Relaxed structures from a DFT study of the aqueous equilibrium [VCl(H2O)5]²⁺ + Cl⁻ ⇌ [VCl2(H2O)4]⁺ + H2O

They can include metastable forms and fragments. Learned potentials proposed many of the starting structures.

A dissolved species (2 Cl, 8 H, 4 O and 1 V atoms, charge +1, triplet), relaxed in B3LYP-D4 in a continuum of water:
15
pbc="F F F"
V -0.063 0.044 0.025
Cl -0.729 -1.242 -1.816
Cl 0.582 1.334 1.865
O -1.989 0.721 0.222
O 1.856 -0.645 -0.172
O -0.502 -1.511 1.312
O 0.341 1.61 -1.257
H -2.604 0.648 -0.528
H 2.468 -0.608 0.583
H 0.064 -1.665 2.088
H 0.289 1.459 -2.217
H -2.491 0.502 1.026
H 1.121 2.17 -1.101
H -0.713 -2.385 0.94
H 2.37 -0.432 -0.97

A dissolved species (2 Cl, 8 H, 4 O and 1 V atoms, charge +1, triplet), relaxed in B3LYP-D4 in a continuum of water:
15
pbc="F F F"
V -0.001 0 -0.003
Cl -0.52 -1.133 -1.983
Cl 0.505 1.144 1.976
O -1.94 0.646 0.127
O 1.936 -0.642 -0.128
O -0.511 -1.702 1.057
O 0.517 1.7 -1.063
H -2.657 0.008 0.287
H 2.65 -0.006 -0.31
H -0.283 -1.753 2.001
H 0.338 2.574 -0.674
H -2.156 1.452 0.627
H 0.278 1.758 -2.004
H -0.317 -2.575 0.675
H 2.162 -1.47 -0.585

A dissolved species (2 Cl, 8 H, 4 O and 1 V atoms, charge +1, triplet), relaxed in B3LYP-D4 in a continuum of water:
15
pbc="F F F"
V 0.52 0.185 -0.099
Cl 2.489 -0.992 -0.334
Cl 1.301 2.303 -0.576
O 0.016 -0.109 -2.1
O -1.457 0.804 0.015
O -0.402 -1.605 0.531
O 0.771 0.523 1.929
H 0.669 0.122 -2.783
H -0.324 -0.989 -2.339
H -1.799 1.45 -0.626
H -1.835 1.031 0.882
H -1.21 -1.886 0.067
H 0.149 -2.399 0.634
H 0.998 1.41 2.256
H 0.113 0.153 2.543

A dissolved species with 12 outer waters (2 Cl, 32 H, 16 O and 1 V atoms, charge +1, triplet), relaxed in B3LYP-D4 in a continuum of water:
51
pbc="F F F"
V 0.437 1.001 -0.279
Cl 0.386 0.541 -2.665
Cl 0.497 1.55 2.088
O -1.569 0.984 -0.287
O 2.443 0.835 -0.212
O 0.383 -0.993 0.14
O 0.509 2.936 -0.716
H -2.028 0.571 -1.063
H 2.835 0.424 0.617
H 0.595 -1.294 1.061
H 0.104 3.304 -1.554
H -2.117 0.719 0.528
H 0.624 3.658 -0.033
H -0.409 -1.526 -0.186
H 2.967 0.447 -0.971
O 3.455 -0.446 1.872
H 2.678 -0.928 2.234
H 3.756 0.127 2.594
O -2.803 -0.387 -2.268
H -2.36 -0.25 -3.122
H -3.751 -0.277 -2.44
O 1.087 -1.752 2.626
H 0.646 -1.285 3.354
H 1.111 -2.686 2.888
O -2.216 -2.384 1.976
H -2.053 -2.508 1.012
H -1.327 -2.333 2.361
O 3.951 -0.416 -2.014
H 3.368 -1.199 -2.126
H 4.009 -0.018 -2.896
O 0.878 4.646 1.27
H 0.77 3.943 1.939
H 0.143 5.259 1.43
O 1.82 -2.281 -2.041
H 1.566 -2.027 -1.132
H 1.353 -1.605 -2.57
O -1.646 -2.409 -0.731
H -2.137 -1.806 -1.332
H -1.234 -3.108 -1.298
O -3.087 0.227 1.676
H -2.802 -0.697 1.877
H -2.884 0.753 2.485
O -0.529 3.669 -3.039
H -0.513 2.771 -3.417
H -1.471 3.903 -2.992
O -0.244 -4.174 -2.279
H -0.021 -5.013 -1.847
H 0.58 -3.636 -2.239
O -2.25 1.867 3.747
H -1.351 1.854 3.36
H -2.15 1.447 4.616
